Relaxed structures: P21/c XeF3(11-1) on Pm-3m BaSnO3(100)

1 cell of XeF3(11-1) on 4 of BaSnO3(100), with [101] along [010]; the film is strained by −2.7% and −4.2% in the plane and +3.1% along its normal. The learned potential PET-MAD placed the film on the substrate, for up to three pairs of terminations. DFT then relaxed up to 6 Å on each side of the interface, with the rest of the substrate held and the rest of the film rigid, and the same atoms of each slab alone.

The interface (20 Ba, 60 F, 60 O, 20 Sn and 20 Xe atoms), relaxed in r2SCAN+rVV10:
180
Lattice="-8.2465 0 0 -4.1233 -8.2465 0 0 0 53.76" pbc="T T F"
O -10.311 -6.186 7.184
O -6.188 -6.186 7.184
O -6.188 -2.063 7.184
O -2.065 -2.063 7.184
Ba -8.245 -4.125 7.308
Ba -4.122 -4.125 7.308
Ba -8.245 -0.001 7.308
Ba -4.122 -0.001 7.308
Sn -10.309 -6.187 9.223
O -8.246 -6.187 9.244
Sn -6.186 -6.187 9.223
O -4.123 -6.187 9.244
O -10.308 -4.125 9.244
O -6.184 -4.125 9.244
O -8.246 -2.063 9.244
Sn -6.186 -2.064 9.223
O -4.123 -2.063 9.244
Sn -2.063 -2.064 9.223
O -6.184 -0.002 9.244
O -2.061 -0.002 9.244
O -10.309 -6.184 11.294
O -6.186 -6.184 11.294
Ba -8.249 -4.126 11.322
Ba -4.126 -4.126 11.322
O -6.186 -2.061 11.294
O -2.063 -2.061 11.294
Ba -4.126 -0.003 11.322
Ba -0.003 -0.003 11.322
Sn -10.308 -6.185 13.357
O -8.246 -6.185 13.357
Sn -6.185 -6.185 13.357
O -4.123 -6.185 13.357
O -6.185 -4.123 13.357
O -2.062 -4.123 13.357
O -8.246 -2.062 13.357
Sn -6.185 -2.062 13.357
O -4.123 -2.062 13.357
Sn -2.062 -2.062 13.357
O -6.185 0 13.357
O -2.062 0 13.357
O -10.308 -6.185 15.418
O -6.185 -6.185 15.418
Ba -8.247 -4.123 15.418
Ba -4.123 -4.123 15.418
O -6.185 -2.062 15.418
O -2.062 -2.062 15.418
Ba -4.123 0 15.418
Ba 0 0 15.418
Sn -10.308 -6.185 17.48
O -8.246 -6.185 17.48
Sn -6.185 -6.185 17.48
O -4.123 -6.185 17.48
O -6.185 -4.123 17.48
O -2.062 -4.123 17.48
O -8.246 -2.062 17.48
Sn -6.185 -2.062 17.48
O -4.123 -2.062 17.48
Sn -2.062 -2.062 17.48
O -6.185 0 17.48
O -2.062 0 17.48
O -10.308 -6.185 19.542
O -6.185 -6.185 19.542
Ba -8.247 -4.123 19.542
Ba -4.123 -4.123 19.542
O -6.185 -2.062 19.542
O -2.062 -2.062 19.542
Ba -4.123 0 19.542
Ba 0 0 19.542
O -6.181 -8.241 21.559
Sn -10.306 -6.201 21.618
O -8.249 -6.179 21.597
Sn -6.181 -6.188 21.591
O -4.114 -6.176 21.599
O -6.185 -4.117 21.609
O -8.246 -2.071 21.593
Sn -6.186 -2.054 21.596
O -4.129 -2.072 21.584
Sn -2.065 -2.058 21.596
O -6.188 -0.004 21.567
O -10.305 -4.136 21.655
O -6.166 -6.218 23.637
Ba -8.231 -4.142 23.637
Ba -4.134 -4.141 23.642
O -2.085 -1.94 23.627
Ba -8.225 -8.233 23.668
Ba -4.145 -8.24 23.669
O -10.298 -6.363 23.725
O -6.191 -1.971 23.683
O -2.064 -4 25.312
O -8.248 -6.205 25.631
O -4.073 -6.204 25.649
O -8.182 -2.034 25.623
O -2.079 -0.025 25.639
Sn -6.161 -6.25 25.692
O -6.15 -4.246 25.655
Sn -6.206 -2.286 25.709
Sn -2.087 -2.024 25.671
O -4.246 -1.941 25.673
Sn -10.279 -5.954 25.773
O -10.27 -7.785 26.918
F -10.207 -5.071 27.713
F -2.356 -2.449 27.683
F -5.909 -6.472 27.835
F -6.287 -2.392 27.891
F -8.547 -0.611 27.961
Xe -11.198 -7.731 28.65
F -7.814 -4.992 28.636
Xe -7.158 -7.827 28.895
Xe -4.918 -3.674 28.909
Xe -9.122 -3.602 29.024
F -9.841 -6.702 29.715
F -3.643 -4.793 29.882
F -4.224 -0.811 29.857
F -1.636 -2.096 30.003
F -4.062 -7.759 30.366
F -7.786 -3.315 30.383
F -5.903 -5.575 31.273
F -6.261 -1.495 31.419
F -8.336 -6.661 32.03
F -3.84 -2.698 31.968
F -9.738 -4.334 32.061
F -2.275 -0.165 32.143
Xe -7.022 -5.48 32.884
Xe -2.915 -5.49 32.903
Xe -4.965 -1.366 32.88
Xe -0.834 -1.354 32.89
F -7.63 -2.544 33.629
F -4.354 -6.654 33.72
F -5.684 -4.277 33.704
F -6.072 -0.024 33.803
F -3.67 -1.206 34.355
F -8.163 -5.357 34.488
F -1.803 -3.317 35.21
F -6.342 -7.447 35.349
F -8.022 -0.413 35.892
F -4.294 -4.394 35.997
F -5.645 -2.047 36.002
F -10.578 -6.098 36.084
Xe -9.132 -7.305 36.814
Xe -5.017 -7.318 36.804
Xe -7.09 -3.196 36.828
Xe -2.951 -3.185 36.808
F -8.529 -4.359 37.644
F -1.612 -1.983 37.628
F -3.558 -0.249 37.553
F -6.123 -5.976 37.727
F -3.721 -7.158 38.279
F -4.091 -3.062 38.413
F -5.978 -1.022 39.134
F -10.517 -5.153 39.274
F -8.073 -6.365 39.816
F -5.697 -7.999 39.926
F -8.469 -2.099 39.921
F -6.506 -3.803 40.009
Xe -9.192 -5.024 40.729
Xe -5.061 -5.011 40.738
Xe -7.126 -0.891 40.732
Xe -3.018 -0.901 40.752
F -3.629 -6.226 41.486
F -9.927 -7.924 41.569
F -2.065 -3.69 41.647
F -4.436 -2.062 41.605
F -7.902 -4.89 42.228
F -8.288 -0.791 42.324
F -6.114 -6.944 43.161
F -6.48 -2.723 43.242
F -9.954 -5.798 43.819
F -4.103 -4.112 43.763
F -8.547 -8.147 43.9
F -2.531 -1.627 44.075
Xe -11.382 -6.969 44.648
Xe -9.326 -2.859 44.749
Xe -7.242 -6.947 44.787
Xe -5.21 -2.821 44.759
F -7.868 -4.082 45.437
F -4.542 -8.15 45.495
F -5.912 -5.756 45.662
F -6.316 -1.548 45.775
F -3.964 -2.921 46.287
F -8.395 -7.006 46.383

The strained slab of P21/c XeF3(11-1) alone (60 F and 20 Xe atoms), relaxed in r2SCAN+rVV10:
80
Lattice="-8.2465 0 0 -4.1233 -8.2465 0 0 0 33.6" pbc="T T F"
F -9.953 -8.032 7.296
F -2.074 -3.825 7.398
F -7.955 -5.134 7.892
F -8.349 -0.898 7.929
F -5.592 -6.78 8.204
F -6.379 -2.614 8.199
Xe -11.154 -8 8.837
Xe -9.064 -3.871 8.896
Xe -4.944 -3.834 8.893
Xe -7.01 -7.963 8.985
F -3.509 -5.056 9.583
F -9.869 -6.839 9.768
F -4.317 -0.904 9.758
F -1.931 -2.58 9.87
F -4.072 -7.941 10.422
F -7.77 -3.92 10.382
F -5.926 -5.875 11.294
F -6.336 -1.771 11.396
F -8.402 -6.955 12.017
F -3.894 -2.972 11.971
F -9.806 -4.621 12.069
F -2.335 -0.445 12.127
Xe -7.092 -5.766 12.87
Xe -2.985 -5.776 12.889
Xe -5.035 -1.652 12.866
Xe -0.904 -1.639 12.876
F -7.7 -2.83 13.615
F -4.424 -6.94 13.706
F -5.753 -4.563 13.69
F -6.141 -0.31 13.789
F -3.739 -1.492 14.341
F -8.233 -5.643 14.474
F -1.873 -3.603 15.196
F -6.412 -7.734 15.335
F -8.091 -0.699 15.878
F -4.364 -4.68 15.983
F -5.715 -2.333 15.988
F -10.648 -6.384 16.07
Xe -9.202 -7.591 16.8
Xe -5.087 -7.604 16.791
Xe -7.16 -3.482 16.814
Xe -3.02 -3.471 16.794
F -3.628 -0.536 17.539
F -8.599 -4.646 17.63
F -1.682 -2.269 17.614
F -6.193 -6.262 17.713
F -3.791 -7.444 18.265
F -4.161 -3.348 18.398
F -6.048 -1.308 19.12
F -10.587 -5.439 19.26
F -8.143 -6.651 19.802
F -8.539 -2.385 19.907
F -1.643 -0.039 19.912
F -6.576 -4.089 19.995
Xe -9.262 -5.31 20.715
Xe -5.131 -5.297 20.724
Xe -7.195 -1.177 20.718
Xe -3.088 -1.187 20.738
F -3.699 -6.512 21.472
F -9.996 -8.21 21.555
F -2.135 -3.976 21.633
F -4.506 -2.348 21.59
F -7.972 -5.176 22.215
F -8.357 -1.077 22.31
F -6.183 -7.23 23.147
F -6.55 -3.009 23.228
F -4.172 -4.398 23.749
F -10.024 -6.084 23.805
F -4.493 -0.186 23.886
F -2.601 -1.913 24.06
Xe -11.452 -7.255 24.634
Xe -9.395 -3.145 24.735
Xe -5.28 -3.107 24.745
Xe -7.312 -7.233 24.773
F -7.938 -4.368 25.423
F -0.488 -0.189 25.482
F -5.982 -6.042 25.648
F -6.385 -1.834 25.761
F -4.033 -3.207 26.273
F -8.465 -7.292 26.369

The interface (20 Ba, 60 F, 60 O, 20 Sn and 20 Xe atoms), relaxed in r2SCAN+rVV10:
180
Lattice="-8.2465 0 0 -4.1233 -8.2465 0 0 0 53.76" pbc="T T F"
Sn -10.31 -6.186 7.191
O -8.248 -6.188 7.172
Sn -6.187 -6.186 7.191
O -4.124 -6.188 7.172
O -10.306 -4.125 7.172
O -6.182 -4.125 7.172
O -8.248 -2.064 7.172
Sn -6.187 -2.063 7.191
O -4.124 -2.064 7.172
Sn -2.063 -2.063 7.191
O -6.182 -0.002 7.172
O -2.059 -0.002 7.172
O -10.308 -6.186 9.217
O -6.185 -6.186 9.217
Ba -8.248 -4.127 9.163
Ba -4.125 -4.127 9.163
O -6.185 -2.063 9.217
O -2.062 -2.063 9.217
Ba -4.125 -0.003 9.163
Ba -0.002 -0.003 9.163
Sn -10.307 -6.187 11.279
O -8.246 -6.185 11.273
Sn -6.184 -6.187 11.279
O -4.122 -6.185 11.273
O -10.306 -4.125 11.274
O -6.183 -4.125 11.274
O -8.246 -2.062 11.273
Sn -6.184 -2.063 11.279
O -4.122 -2.062 11.273
Sn -2.061 -2.063 11.279
O -6.183 -0.002 11.274
O -2.059 -0.002 11.274
O -10.308 -6.185 13.334
O -6.185 -6.185 13.334
Ba -8.247 -4.123 13.334
Ba -4.123 -4.123 13.334
O -6.185 -2.062 13.334
O -2.062 -2.062 13.334
Ba -4.123 0 13.334
Ba 0 0 13.334
Sn -10.308 -6.185 15.395
O -8.246 -6.185 15.395
Sn -6.185 -6.185 15.395
O -4.123 -6.185 15.395
O -6.185 -4.123 15.395
O -2.062 -4.123 15.395
O -8.246 -2.062 15.395
Sn -6.185 -2.062 15.395
O -4.123 -2.062 15.395
Sn -2.062 -2.062 15.395
O -6.185 0 15.395
O -2.062 0 15.395
O -10.308 -6.185 17.457
O -6.185 -6.185 17.457
Ba -8.247 -4.123 17.457
Ba -4.123 -4.123 17.457
O -6.185 -2.062 17.457
O -2.062 -2.062 17.457
Ba -4.123 0 17.457
Ba 0 0 17.457
Sn -10.308 -6.185 19.518
O -8.246 -6.185 19.518
Sn -6.185 -6.185 19.518
O -4.123 -6.185 19.518
O -6.185 -4.123 19.518
O -2.062 -4.123 19.518
O -8.246 -2.062 19.518
Sn -6.185 -2.062 19.518
O -4.123 -2.062 19.518
Sn -2.062 -2.062 19.518
O -6.185 0 19.518
O -2.062 0 19.518
Ba -8.247 -8.233 21.581
Ba -4.127 -8.24 21.596
O -10.299 -6.189 21.571
O -6.196 -6.173 21.576
Ba -8.247 -4.136 21.595
Ba -4.126 -4.134 21.585
O -6.223 -2.074 21.578
O -2.029 -2.061 21.566
O -4.132 -2.064 23.511
O -10.33 -8.235 23.603
O -8.245 -6.213 23.628
O -4.128 -6.154 23.571
O -10.292 -4.118 23.566
Sn -6.197 -2.06 23.643
Sn -2.071 -2.072 23.634
O -2.057 -0.017 23.591
Sn -10.319 -6.17 23.655
Sn -6.18 -6.203 23.658
O -6.211 -4.127 23.681
O -8.262 -2.056 23.739
O -2.35 -2.086 25.639
O -6.025 -1.954 25.632
Ba -8.261 -8.239 25.673
O -6.099 -6.276 25.671
O -10.35 -6.13 25.665
Ba -8.258 -4.143 25.757
Ba -4.241 -4.149 25.785
Ba -8.195 -0.068 25.811
F -8.568 -2.151 27.312
F -6.432 -4.007 27.708
F -8.068 -6.355 27.787
F -10.582 -7.64 28.138
F -4.009 -0.791 28.29
F -3.828 -5.181 28.366
Xe -2.759 -2.147 29.191
Xe -9.414 -6.476 29.272
Xe -5.2 -6.388 29.33
Xe -6.708 -2.513 29.255
F -8.162 -0.875 29.929
F -9.844 -3.52 29.996
F -6.54 -7.535 30.221
F -8.175 -5.407 30.304
F -10.663 -6.371 30.757
F -5.978 -1.653 30.928
F -4.128 -4.04 31.624
F -8.667 -8.095 31.808
F -2.121 -1.195 32.317
F -6.562 -5.132 32.382
F -4.621 -6.845 32.517
F -7.971 -2.806 32.453
Xe -11.436 -8.063 33.241
Xe -7.321 -8.076 33.232
Xe -5.254 -3.943 33.235
Xe -9.394 -3.953 33.255
F -5.862 -1.007 33.98
F -2.587 -5.117 34.071
F -3.916 -2.74 34.055
F -8.427 -6.733 34.154
F -6.025 -7.916 34.706
F -6.395 -3.82 34.84
F -8.282 -1.78 35.561
F -4.574 -5.91 35.701
F -10.377 -7.122 36.243
F -2.526 -2.857 36.348
F -8.81 -4.561 36.436
F -3.877 -0.51 36.353
Xe -7.364 -5.768 37.165
Xe -3.249 -5.781 37.156
Xe -5.322 -1.659 37.179
Xe -1.183 -1.648 37.159
F -5.914 -6.959 37.904
F -6.762 -2.822 37.995
F -8.091 -0.446 37.98
F -4.356 -4.439 38.078
F -10.2 -5.621 38.63
F -2.324 -1.525 38.764
F -8.334 -7.731 39.486
F -8.749 -3.616 39.625
F -6.306 -4.828 40.167
F -3.929 -6.462 40.277
F -6.701 -0.562 40.273
F -4.739 -2.266 40.36
Xe -9.481 -7.6 41.083
Xe -5.374 -7.61 41.103
Xe -7.424 -3.486 41.08
Xe -3.293 -3.474 41.089
F -10.108 -4.689 41.837
F -8.159 -6.387 41.92
F -8.544 -2.153 41.998
F -2.668 -0.525 41.956
F -6.134 -3.353 42.58
F -10.643 -7.501 42.675
F -4.346 -5.407 43.513
F -4.712 -1.185 43.593
F -2.335 -2.575 44.114
F -8.187 -4.261 44.17
F -6.779 -6.61 44.251
F -0.763 -0.09 44.426
Xe -9.614 -5.432 44.999
Xe -5.474 -5.41 45.138
Xe -7.558 -1.322 45.1
Xe -3.442 -1.284 45.11
F -11.02 -6.612 45.847
F -6.101 -2.545 45.788
F -4.145 -4.219 46.013
F -4.548 -0.011 46.126
F -2.196 -1.383 46.638
F -6.627 -5.469 46.734
